Relaxed point defects in Y2Ti3O9 (Pnma)

Each is one defect in a periodic cell, named by the atoms that it adds and removes. Nearby atoms may have rearranged, and its site needn't be the most stable one. Unless it was free, the lattice is the bulk crystal's, which may come from another functional.

Ti in place of one O atom (O71Ti25Y16, charge +2), loosely relaxed in r2SCAN:
112
Lattice="0 7.6131 -5.2654 0 7.6131 5.2654 16.3777 0 0" pbc="T T T"
O 7.132 7.906 -4.189
O 1.648 8.11 -4.159
O 12.426 7.862 -4.094
O 4.43 8.027 -3.65
O 9.776 8.158 -3.69
O 15.398 7.836 -3.594
O 13.844 5.714 -3.176
O 8.387 5.686 -3.145
O 2.874 5.744 -2.908
Ti 8.353 7.477 -2.707
Ti 13.685 7.668 -2.663
Y 0.244 9.535 -2.696
Y 11.32 9.543 -2.726
Ti 2.682 3.849 -2.614
Y 5.12 5.607 -2.567
Y 16.101 5.715 -2.585
Ti 2.686 7.599 -2.618
Ti 5.766 8.81 -2.258
O 13.634 9.525 -2.331
O 2.477 9.544 -2.102
O 7.665 9.493 -2.137
O 1.015 4.073 -1.653
O 6.557 7.118 -1.653
O 1.052 7.369 -1.638
O 1.007 11.675 -1.646
O 6.645 4.323 -1.549
O 12.151 7.363 -1.452
O 6.574 11.925 -1.546
O 12.127 4.066 -1.445
O 12.143 11.66 -1.447
O 3.954 4.046 -1.155
O 4.072 7.707 -1.195
O 3.959 11.567 -1.158
O 14.802 4.317 -1.089
O 14.811 7.112 -1.094
O 14.8 11.941 -1.088
O 9.189 4.023 -0.967
O 9.157 7.395 -0.983
O 9.166 11.597 -0.99
O 10.695 9.503 -0.578
O 10.712 1.897 -0.537
O 16.265 9.525 -0.461
O 5.462 1.907 -0.355
O 16.267 1.922 -0.421
Y 13.312 5.711 -0.089
Y 7.926 13.286 -0.103
Y 13.304 13.318 -0.081
Ti 5.463 3.762 0.016
Ti 16.36 3.819 -0.004
Ti 10.91 3.872 -0.041
Y 7.924 5.696 -0.049
Ti 10.943 7.586 -0.033
Ti 16.375 7.614 0.001
Y 8.449 9.514 0.03
Ti 5.431 11.442 0.025
Ti 16.36 11.422 -0.015
Ti 10.904 11.469 -0.021
Ti 16.372 15.2 -0.016
Y 3.085 1.925 0.071
Y 8.447 1.901 0.064
Ti 5.481 7.659 0.139
Y 3.004 9.55 0.081
O 10.937 5.72 0.316
O 10.938 13.317 0.304
O 0.136 5.728 0.461
O 5.657 5.7 0.528
O 0.139 13.335 0.463
O 5.659 13.324 0.558
O 7.179 3.587 0.976
O 7.198 7.873 0.987
O 7.149 11.146 0.985
O 1.601 3.332 1.086
O 1.567 8.132 1.12
O 1.561 10.947 1.12
O 12.415 3.569 1.187
O 12.417 7.889 1.178
O 12.413 11.162 1.186
O 4.309 3.479 1.518
O 4.246 7.922 1.523
O 9.755 10.889 1.536
O 4.246 11.114 1.457
O 9.724 3.253 1.588
O 9.768 8.114 1.561
O 15.379 3.605 1.662
O 15.361 7.86 1.66
O 15.355 11.192 1.659
O 13.846 5.724 2.087
O 8.318 5.698 2.187
O 2.816 5.718 2.342
Ti 8.196 3.845 2.599
Ti 13.665 3.782 2.603
Ti 2.677 3.858 2.625
Ti 2.711 7.595 2.638
Ti 8.251 7.636 2.623
Ti 13.678 7.679 2.599
Y 0.25 9.527 2.605
Y 11.267 9.535 2.554
Ti 8.181 11.35 2.622
Ti 13.668 11.375 2.597
Y 5.098 5.687 2.685
Y 16.112 5.721 2.68
O 13.598 9.521 2.97
O 8.04 9.502 3.107
O 2.504 9.547 3.202
O 1.002 7.39 3.622
O 6.611 7.087 3.737
O 12.128 7.349 3.802
O 14.799 7.119 4.184
O 3.916 7.397 4.193
O 9.171 7.39 4.322
Ti 10.948 7.577 5.207
Ti 5.487 7.676 5.178

Ti in place of one O atom (O71Ti25Y16, charge +4), loosely relaxed in r2SCAN:
112
Lattice="0 7.6131 -5.2654 0 7.6131 5.2654 16.3777 0 0" pbc="T T T"
O 7.138 7.825 -4.299
O 12.388 7.867 -4.078
O 1.574 8.161 -4.126
O 4.344 8.111 -3.696
O 9.721 8.114 -3.72
O 15.344 7.804 -3.615
O 13.816 5.706 -3.164
O 8.21 5.703 -3.09
O 2.988 5.751 -2.895
Y 5.249 5.618 -2.665
Ti 2.595 7.529 -2.668
Ti 8.179 7.614 -2.667
Y 0.06 9.517 -2.684
Y 11.235 9.516 -2.724
Y 16.045 5.715 -2.574
Ti 13.605 7.647 -2.647
Ti 13.606 11.382 -2.645
Ti 2.672 3.905 -2.539
Ti 4.668 9.52 -2.327
O 13.647 9.515 -2.332
O 7.951 9.517 -2.237
O 1.031 7.473 -1.658
O 1.032 11.554 -1.654
O 1.027 4.084 -1.624
O 6.494 7.123 -1.578
O 6.498 11.91 -1.576
O 6.596 4.263 -1.536
O 12.122 4.073 -1.441
O 12.117 7.372 -1.449
O 12.118 11.659 -1.448
O 3.824 8.041 -1.221
O 3.832 11.005 -1.216
O 3.876 3.987 -1.083
O 14.794 4.311 -1.076
O 14.802 7.106 -1.09
O 14.8 11.923 -1.09
O 9.171 4.033 -0.987
O 9.125 7.395 -0.984
O 9.125 11.637 -0.982
O 10.651 9.517 -0.568
O 10.687 1.903 -0.536
O 5.686 9.515 -0.477
O 5.454 1.902 -0.414
O 16.272 1.901 -0.448
O 16.255 9.513 -0.415
Ti 5.494 3.722 -0.074
Y 7.911 5.703 -0.073
Y 13.278 5.723 -0.076
Y 7.911 13.331 -0.07
Y 13.278 13.309 -0.075
Y 3.018 1.9 0.015
Y 8.425 1.899 0.045
Ti 16.302 3.838 0.003
Ti 10.901 3.852 -0.02
Ti 10.864 7.566 -0.045
Y 8.365 9.514 -0.005
Ti 10.868 11.462 -0.042
Ti 10.899 15.176 -0.02
Ti 16.3 15.215 -0.005
Ti 16.328 7.622 0.051
Ti 5.506 7.662 0.053
Ti 5.502 11.372 0.054
Ti 16.333 11.43 0.056
O 10.913 5.717 0.307
O 10.914 13.314 0.309
O 5.554 5.709 0.424
Y 3.033 9.52 0.424
O 5.555 13.322 0.427
O 0.143 5.707 0.467
O 0.142 13.32 0.463
O 7.14 3.593 0.965
O 7.117 7.816 0.99
O 7.12 11.216 0.987
O 1.576 3.259 1.137
O 12.387 3.552 1.19
O 12.376 7.872 1.184
O 1.533 8.05 1.159
O 1.532 10.98 1.159
O 12.377 11.158 1.186
O 9.72 3.303 1.546
O 4.268 7.858 1.472
O 9.719 8.12 1.523
O 9.719 10.91 1.523
O 4.273 11.174 1.475
O 4.351 3.319 1.571
O 15.342 3.614 1.651
O 15.338 7.833 1.675
O 15.337 11.199 1.674
O 13.817 5.713 2.101
O 8.211 5.716 2.172
O 2.987 5.667 2.37
Ti 8.184 3.8 2.603
Ti 2.594 3.886 2.6
Y 5.249 5.789 2.596
Ti 8.248 7.63 2.631
Ti 13.592 7.666 2.602
Y 0.215 9.517 2.596
Y 11.217 9.516 2.55
Ti 8.248 11.393 2.633
Ti 13.595 11.362 2.604
Y 16.045 5.704 2.695
Ti 2.675 7.508 2.72
O 13.565 9.515 2.961
O 2.543 9.517 3.068
O 8.047 9.515 3.07
O 1.024 7.338 3.64
O 6.592 7.153 3.729
O 12.121 7.344 3.824
O 14.794 7.106 4.189
O 3.875 7.427 4.185
O 9.172 7.383 4.277
Ti 5.489 7.691 5.187

Ti in place of one O atom (O71Ti25Y16, charge +6), loosely relaxed in r2SCAN:
112
Lattice="0 7.6131 -5.2654 0 7.6131 5.2654 16.3777 0 0" pbc="T T T"
O 7.156 7.873 -4.312
O 12.442 7.856 -4.089
O 1.768 8.165 -4.074
O 9.772 8.127 -3.748
O 15.473 7.792 -3.575
O 2.935 5.773 -3.286
O 13.903 5.722 -3.188
O 8.296 5.709 -3.079
Ti 2.78 3.907 -2.66
Ti 8.239 7.578 -2.675
Ti 13.627 7.655 -2.674
Y 0.257 9.522 -2.731
Y 11.26 9.538 -2.739
Y 16.111 5.689 -2.577
Ti 2.817 11.383 -2.641
Ti 8.189 11.358 -2.621
Ti 2.589 7.501 -2.49
Y 5.228 5.613 -2.435
O 13.665 9.512 -2.342
O 8.049 9.531 -2.197
O 2.556 9.565 -2.018
O 1.103 4.069 -1.6
O 6.677 7.127 -1.553
O 1.056 7.314 -1.581
O 6.633 4.168 -1.507
O 12.183 7.346 -1.459
O 1.185 11.945 -1.468
O 6.549 11.956 -1.487
O 12.177 4.08 -1.443
O 4.08 7.383 -1.393
O 12.189 11.666 -1.444
O 3.909 4.059 -1.126
O 14.862 4.307 -1.06
O 9.222 4.028 -0.991
O 14.835 7.116 -1.05
O 9.227 7.398 -0.998
O 9.188 11.643 -0.99
O 14.885 11.974 -1.04
O 3.675 11.888 -0.821
O 10.737 9.519 -0.559
O 10.74 1.91 -0.54
O 16.335 9.553 -0.483
Ti 2.365 13.357 -0.487
O 0.094 1.882 -0.413
O 5.339 9.579 -0.375
O 5.139 1.82 -0.094
Y 2.889 2.025 -0.062
Y 7.97 5.697 -0.073
Y 13.296 5.698 -0.05
Ti 10.918 7.565 -0.078
Ti 5.576 7.728 -0.09
Ti 10.913 11.467 -0.051
Y 13.273 13.328 -0.091
Ti 16.318 0.041 0.014
Y 8.49 1.908 0.04
Ti 5.51 3.687 -0.007
Ti 10.908 3.869 -0.023
Ti 16.367 3.908 0.005
Ti 16.267 7.606 0.042
Y 8.481 9.52 0.014
Ti 16.324 11.367 0.001
Y 7.972 13.308 -0.044
Y 3.09 9.587 0.138
Ti 5.533 11.4 0.082
O 10.965 5.719 0.315
O 10.944 13.328 0.285
O 5.657 5.703 0.354
O 0.17 5.741 0.473
O 0.585 13.377 0.522
O 5.651 13.406 0.638
O 7.161 7.873 0.947
O 7.139 3.555 0.99
O 7.171 11.2 0.979
O 1.598 8.094 1.142
O 1.618 10.947 1.13
O 1.61 3.401 1.227
O 12.457 3.575 1.185
O 12.455 7.878 1.173
O 12.432 11.192 1.182
O 9.753 3.334 1.535
O 4.291 7.804 1.458
O 9.78 8.105 1.527
O 9.77 10.908 1.518
O 4.336 3.675 1.622
O 4.323 11.139 1.57
O 15.432 3.616 1.693
O 15.439 7.861 1.716
O 15.429 11.265 1.66
O 13.876 5.734 2.124
O 8.181 5.736 2.18
Y 5.269 5.685 2.495
Ti 2.771 7.636 2.496
Y 11.264 9.534 2.547
Ti 13.653 3.752 2.595
O 2.926 5.747 2.605
Ti 8.295 7.608 2.576
Ti 13.612 7.675 2.586
Y 0.264 9.604 2.591
Ti 8.255 11.357 2.632
Ti 13.613 11.387 2.606
Y 16.096 5.721 2.678
O 13.658 9.538 2.932
O 2.571 9.487 3.079
O 8.082 9.509 3.068
O 6.521 7.181 3.695
O 1.208 7.165 3.787
O 12.184 7.378 3.818
O 14.898 7.111 4.245
O 9.182 7.389 4.27
O 3.7 7.217 4.555
Ti 5.576 7.595 5.154
Ti 10.905 7.571 5.228

Ti in place of one O atom (O71Ti25Y16, charge +3, atomic moments summing to 0.9 μB), loosely relaxed in r2SCAN:
112
Lattice="0 7.6131 -5.2654 0 7.6131 5.2654 16.3777 0 0" pbc="T T T"
O 7.122 7.904 -4.199
O 1.653 8.105 -4.162
O 12.422 7.858 -4.086
O 4.432 8.024 -3.663
O 9.762 8.151 -3.688
O 15.406 7.834 -3.596
O 13.851 5.713 -3.172
O 8.347 5.696 -3.131
O 2.888 5.75 -2.915
Ti 8.34 7.487 -2.691
Ti 13.674 7.666 -2.666
Y 0.242 9.532 -2.698
Y 11.312 9.542 -2.723
Ti 2.689 3.855 -2.6
Y 5.135 5.629 -2.559
Y 16.105 5.715 -2.584
Ti 2.673 7.592 -2.631
Ti 5.75 8.867 -2.318
O 13.642 9.521 -2.334
O 7.667 9.495 -2.148
O 2.492 9.557 -2.113
O 1.03 4.072 -1.651
O 6.543 7.166 -1.622
O 1.068 7.373 -1.634
O 1.03 11.689 -1.65
O 6.637 4.344 -1.53
O 6.585 11.893 -1.534
O 12.131 4.063 -1.443
O 12.157 7.361 -1.448
O 12.146 11.655 -1.445
O 3.961 4.053 -1.161
O 4.089 7.727 -1.206
O 3.972 11.568 -1.171
O 14.814 4.314 -1.091
O 14.823 7.117 -1.093
O 14.812 11.937 -1.091
O 9.186 4.026 -0.969
O 9.156 7.397 -0.977
O 9.168 11.592 -0.987
O 10.687 9.5 -0.569
O 10.71 1.896 -0.532
O 16.303 9.532 -0.457
O 5.456 1.906 -0.369
O 16.284 1.914 -0.423
Y 13.312 5.708 -0.089
Y 7.937 13.281 -0.099
Y 13.304 13.316 -0.079
Ti 5.472 3.745 -0.007
Ti 16.358 3.817 -0.007
Ti 10.907 3.873 -0.039
Y 7.93 5.7 -0.049
Ti 10.942 7.582 -0.037
Ti 16.36 7.6 0.01
Y 8.431 9.51 0.026
Ti 5.429 11.438 0.047
Ti 16.354 11.429 -0.007
Ti 10.906 11.469 -0.027
Ti 16.35 15.203 -0.007
Y 3.073 1.921 0.068
Y 8.452 1.901 0.063
Y 2.967 9.55 0.071
Ti 5.443 7.623 0.179
O 10.938 5.72 0.317
O 10.934 13.314 0.303
O 0.147 5.729 0.458
O 5.645 5.72 0.548
O 0.149 13.337 0.46
O 5.657 13.319 0.55
O 7.168 3.583 0.98
O 7.163 7.871 0.997
O 7.133 11.141 0.997
O 1.61 3.335 1.088
O 1.575 8.124 1.126
O 1.567 10.955 1.127
O 12.415 3.57 1.189
O 12.413 7.89 1.183
O 12.412 11.164 1.189
O 4.25 11.083 1.442
O 4.33 3.456 1.512
O 4.245 7.994 1.497
O 9.738 10.895 1.537
O 9.722 3.258 1.582
O 9.751 8.118 1.556
O 15.385 3.608 1.658
O 15.369 7.857 1.658
O 15.362 11.198 1.655
O 13.847 5.724 2.09
O 8.308 5.701 2.188
O 2.855 5.723 2.311
Ti 8.201 3.844 2.6
Ti 13.659 3.778 2.601
Ti 2.674 3.857 2.625
Ti 8.251 7.634 2.621
Ti 13.662 7.678 2.596
Y 0.241 9.531 2.605
Y 11.263 9.538 2.558
Ti 8.183 11.345 2.626
Ti 13.657 11.374 2.596
Y 5.121 5.647 2.734
Y 16.101 5.721 2.677
Ti 2.681 7.572 2.666
O 13.606 9.52 2.966
O 8.028 9.505 3.107
O 2.52 9.536 3.18
O 1.02 7.38 3.618
O 6.609 7.075 3.74
O 12.134 7.352 3.809
O 14.81 7.122 4.182
O 3.926 7.379 4.16
O 9.169 7.39 4.319
Ti 10.939 7.573 5.211
Ti 5.498 7.667 5.17

Ti in place of one O atom (O71Ti25Y16, charge +5, atomic moments summing to 0.9 μB), loosely relaxed in r2SCAN:
112
Lattice="0 7.6131 -5.2654 0 7.6131 5.2654 16.3777 0 0" pbc="T T T"
O 7.167 7.868 -4.306
O 12.451 7.859 -4.086
O 1.78 8.128 -4.103
O 9.777 8.127 -3.737
O 15.475 7.816 -3.568
O 2.913 5.764 -3.258
O 13.905 5.727 -3.187
O 8.302 5.712 -3.077
Ti 2.766 3.903 -2.656
Ti 8.231 7.587 -2.667
Ti 13.641 7.662 -2.668
Y 0.284 9.545 -2.702
Y 11.266 9.538 -2.735
Ti 13.66 11.369 -2.659
Y 16.115 5.686 -2.595
Ti 2.806 11.369 -2.645
Ti 8.193 11.374 -2.623
Y 5.223 5.611 -2.457
Ti 2.586 7.499 -2.494
O 13.656 9.516 -2.329
O 8.049 9.537 -2.191
O 2.583 9.53 -2.046
O 1.095 4.078 -1.608
O 1.057 7.306 -1.584
O 6.637 4.195 -1.507
O 6.668 7.12 -1.544
O 12.186 7.35 -1.453
O 1.147 11.81 -1.503
O 6.561 11.958 -1.503
O 12.18 4.076 -1.438
O 4.072 7.365 -1.382
O 12.182 11.67 -1.441
O 3.918 4.056 -1.135
O 14.864 4.31 -1.057
O 14.837 7.105 -1.051
O 9.224 4.029 -0.986
O 9.225 7.403 -0.989
O 9.191 11.647 -0.983
O 14.868 11.965 -1.039
O 3.738 11.854 -0.904
O 10.738 9.523 -0.558
O 10.745 1.908 -0.535
O 16.302 9.528 -0.466
Ti 2.362 13.388 -0.487
O 0.054 1.898 -0.409
O 5.351 9.567 -0.37
O 5.192 1.845 -0.095
Y 2.925 1.993 -0.066
Y 7.971 5.701 -0.07
Y 13.307 5.695 -0.052
Ti 10.921 7.569 -0.071
Ti 5.565 7.718 -0.066
Y 13.28 13.321 -0.08
Ti 16.307 0.049 0.002
Y 8.496 1.908 0.047
Ti 5.514 3.716 0.002
Ti 0 3.905 0.014
Ti 10.915 3.87 -0.023
Ti 16.27 7.612 0.045
Y 8.474 9.527 0.023
Ti 16.338 11.374 -0.003
Ti 10.914 11.468 -0.042
Y 7.967 13.313 -0.038
Ti 10.911 15.182 -0.029
Y 3.085 9.59 0.131
Ti 5.51 11.404 0.056
O 10.971 5.721 0.318
O 10.95 13.327 0.303
O 5.661 5.709 0.397
O 0.172 5.738 0.493
O 0.51 13.366 0.477
O 5.635 13.416 0.612
O 7.153 3.563 0.989
O 7.168 7.874 0.951
O 7.167 11.215 0.982
O 1.6 8.102 1.137
O 1.607 10.942 1.122
O 1.618 3.37 1.194
O 12.46 3.576 1.191
O 12.455 7.879 1.177
O 12.439 11.191 1.188
O 9.761 3.33 1.541
O 4.276 7.807 1.461
O 9.784 8.115 1.533
O 9.769 10.911 1.523
O 4.312 11.148 1.544
O 4.323 3.677 1.597
O 15.433 3.611 1.699
O 15.433 7.852 1.719
O 15.422 11.243 1.676
O 13.887 5.731 2.124
O 8.227 5.737 2.176
Y 5.203 5.677 2.54
Ti 2.755 7.635 2.52
O 2.855 5.74 2.606
Ti 8.3 7.607 2.58
Ti 13.617 7.67 2.594
Y 11.267 9.54 2.552
Y 0.272 9.583 2.596
Ti 8.245 11.364 2.632
Ti 13.637 11.381 2.608
Y 16.118 5.716 2.706
O 13.647 9.535 2.943
O 2.57 9.509 3.072
O 8.08 9.511 3.077
O 6.54 7.171 3.674
O 1.172 7.233 3.763
O 12.177 7.371 3.821
O 14.871 7.113 4.245
O 9.189 7.388 4.278
O 3.761 7.301 4.493
Ti 5.583 7.609 5.121

Ti in place of one Y atom (O72Ti25Y15, charge +1), loosely relaxed in r2SCAN:
112
Lattice="0 7.6131 -5.2654 0 7.6131 5.2654 16.3777 0 0" pbc="T T T"
O 7.126 7.85 -4.259
O 1.587 8.244 -4.246
O 12.425 7.892 -4.071
O 4.05 8.146 -4.027
O 9.749 8.124 -3.74
O 15.391 7.834 -3.601
O 13.86 5.718 -3.172
O 8.304 5.713 -3.096
O 2.812 5.75 -3.05
Ti 13.634 7.666 -2.664
Y 11.229 9.518 -2.724
Ti 13.638 11.364 -2.659
Ti 8.212 3.814 -2.634
Ti 2.726 3.965 -2.572
Y 16.11 5.733 -2.585
Ti 2.739 7.602 -2.613
Ti 8.165 7.628 -2.646
Y 0.235 9.522 -2.649
Ti 2.744 11.44 -2.615
Y 5.215 5.716 -2.542
O 13.626 9.516 -2.297
O 8.065 9.517 -2.166
O 2.505 9.517 -2.072
O 1.049 7.384 -1.671
O 1.047 11.645 -1.675
O 1.028 4.075 -1.648
O 6.649 4.303 -1.539
O 6.641 7.11 -1.516
O 6.642 11.925 -1.518
O 12.158 4.069 -1.437
O 12.162 7.35 -1.442
O 12.163 11.684 -1.44
O 4.041 4.244 -1.265
O 4.008 7.379 -1.286
O 4.011 11.657 -1.289
O 14.812 4.338 -1.081
O 14.845 7.12 -1.062
O 14.844 11.909 -1.07
O 9.202 4.047 -0.976
O 9.208 7.369 -0.974
O 9.207 11.664 -0.976
O 10.707 1.903 -0.559
O 5.532 1.904 -0.513
O 16.121 1.895 -0.489
O 10.717 9.518 -0.549
O 16.315 9.504 -0.419
O 5.414 9.517 -0.334
Ti 5.412 0.116 -0.067
Ti 5.416 3.693 -0.067
Y 13.294 5.729 -0.086
Y 7.894 13.334 -0.052
Y 13.295 13.301 -0.08
Y 8.412 1.907 0.041
Ti 10.898 3.849 -0.027
Ti 16.317 3.84 -0.018
Y 7.894 5.696 -0.048
Ti 10.875 7.548 -0.039
Ti 16.363 7.633 0.014
Y 8.446 9.519 0.05
Ti 0.007 11.47 0.029
Ti 10.877 11.482 -0.038
Ti 10.895 15.179 -0.03
Ti 5.468 7.672 0.056
Y 3.053 9.515 0.104
Ti 5.472 11.363 0.054
Ti 2.839 1.901 0.303
O 10.978 5.705 0.338
O 10.977 13.328 0.34
O 0.177 5.696 0.474
O 5.615 5.687 0.536
O 0.175 13.313 0.47
O 5.616 13.348 0.54
O 1.587 3.178 1.013
O 7.125 3.569 1.005
O 7.167 7.838 0.984
O 7.169 11.197 0.984
O 4.049 3.276 1.238
O 12.423 3.529 1.197
O 12.437 7.867 1.184
O 1.621 8.164 1.201
O 1.62 10.877 1.191
O 12.437 11.169 1.187
O 4.218 7.902 1.44
O 4.217 11.127 1.434
O 9.748 3.294 1.527
O 9.772 8.116 1.531
O 9.771 10.918 1.532
O 15.39 3.586 1.661
O 15.392 7.844 1.674
O 15.391 11.189 1.672
O 13.86 5.703 2.089
O 2.81 5.675 2.224
O 8.309 5.708 2.167
Y 11.248 9.519 2.533
Ti 8.167 3.804 2.617
Ti 8.209 7.612 2.631
Ti 13.636 7.663 2.593
Y 0.31 9.523 2.601
Ti 13.643 11.361 2.596
Y 5.22 5.707 2.717
Y 16.11 5.704 2.687
Ti 2.716 7.471 2.701
O 13.59 9.515 2.962
O 8.083 9.515 3.067
O 1.02 7.343 3.627
O 6.65 7.119 3.729
O 2.575 9.51 3.72
O 12.155 7.349 3.826
O 4.043 7.174 4.001
O 14.803 7.076 4.189
O 9.203 7.374 4.289
Ti 16.292 7.667 5.224
